Relaxed crystal structures

Pd8InBi2 (Immm), relaxed in r2SCAN:
{"group": "Immm", "cell": {"a": 4.016, "b": 7.922, "c": 12.24}, "sites": [["Pd", "4g", 0, 0.2472, 0], ["Pd", "4i", 0, 0, 0.1648], ["Pd", "8l", 0, 0.249, 0.3356], ["In", "2b", 0, 0.5, 0.5], ["Bi", "4j", 0.5, 0, 0.3418]]}

Pd2CoIn (I4/mmm), relaxed in PBEsol:
{"group": "I4/mmm", "cell": {"a": 4.59, "c": 5.666}, "sites": [["Pd", "4d", 0, 0.5, 0.25], ["Co", "2a", 0, 0, 0], ["In", "2b", 0, 0, 0.5]]}

CoPd2In3 (P-3m1), relaxed in PBEsol:
{"group": "P-3m1", "cell": {"a": 4.525, "c": 5.55}, "sites": [["Co", "1b", 0, 0, 0.5], ["In", "1a", 0, 0, 0], ["Pd", "2d", "1/3", "2/3", 0.1661], ["In", "2d", "1/3", "2/3", 0.6577]]}

CoPd5In9 (P31m), relaxed in r2SCAN:
{"group": "P31m", "cell": {"a": 7.839, "c": 5.519}, "sites": [["Co", "1a", 0, 0, 0.145], ["Pd", "2b", "1/3", "2/3", 0.1509], ["Pd", "3c", 0.6614, 0, 0.852], ["In", "1a", 0, 0, 0.6473], ["In", "2b", "1/3", "2/3", 0.6447], ["In", "3c", 0.3259, 0, 0.013], ["In", "3c", 0.6765, 0, 0.355]]}

Pd2NiIn (Fm-3m), relaxed in PBEsol:
{"group": "Fm-3m", "cell": {"a": 6.174}, "sites": [["Ni", "4a", 0, 0, 0], ["In", "4b", 0.5, 0.5, 0.5], ["Pd", "8c", 0.25, 0.25, 0.25]]}

NiPd6In (Fm-3m), relaxed in r2SCAN:
{"group": "Fm-3m", "cell": {"a": 7.834}, "sites": [["Ni", "4a", 0, 0, 0], ["In", "4b", 0.5, 0.5, 0.5], ["Pd", "24d", 0, 0.25, 0.25]]}

NiPd5In2 (P4/mmm), relaxed in r2SCAN:
{"group": "P4/mmm", "cell": {"a": 4.084, "c": 7.452}, "sites": [["In", "1a", 0, 0, 0], ["Ni", "1c", 0.5, 0.5, 0], ["Pd", "1b", 0, 0, 0.5], ["In", "1d", 0.5, 0.5, 0.5], ["Pd", "4i", 0, 0.5, 0.2391]]}

NiPd5In2 (Cmmm), relaxed in r2SCAN:
{"group": "Cmmm", "cell": {"a": 5.78, "b": 7.391, "c": 5.811}, "sites": [["Ni", "2a", 0, 0, 0], ["In", "2b", 0.5, 0, 0], ["Pd", "2c", 0.5, 0, 0.5], ["In", "2d", 0, 0, 0.5], ["Pd", "8m", 0.25, 0.25, 0.2419]]}

NiPd8In3 (Fmmm), relaxed in r2SCAN:
{"group": "Fmmm", "cell": {"a": 5.799, "b": 7.418, "c": 17.496}, "sites": [["Ni", "4a", 0, 0, 0], ["In", "4b", 0, 0, 0.5], ["In", "8i", 0, 0, 0.1656], ["Pd", "8i", 0, 0, 0.3339], ["Pd", "16j", 0.25, 0.25, 0.0801], ["Pd", "8f", 0.25, 0.25, 0.25]]}

NiPd5In2 (I4mm), relaxed in r2SCAN:
{"group": "I4mm", "cell": {"a": 4.065, "c": 14.983}, "sites": [["Ni", "2a", 0, 0, 0.001], ["Pd", "2a", 0, 0, 0.2518], ["In", "2a", 0, 0, 0.5009], ["In", "2a", 0, 0, 0.7513], ["Pd", "4b", 0, 0.5, 0.1207], ["Pd", "4b", 0, 0.5, 0.3817]]}

NiPd5In2 (P4/nmm), relaxed in r2SCAN:
{"group": "P4/nmm", "origin": 1, "cell": {"a": 4.099, "c": 14.7}, "sites": [["Ni", "2a", 0, 0, 0], ["Pd", "2b", 0, 0, 0.5], ["Pd", "4f", 0, 0, 0.2414], ["In", "2c", 0, 0.5, 0.1143], ["Pd", "2c", 0, 0.5, 0.8905], ["Pd", "2c", 0, 0.5, 0.371], ["In", "2c", 0, 0.5, 0.6295]]}
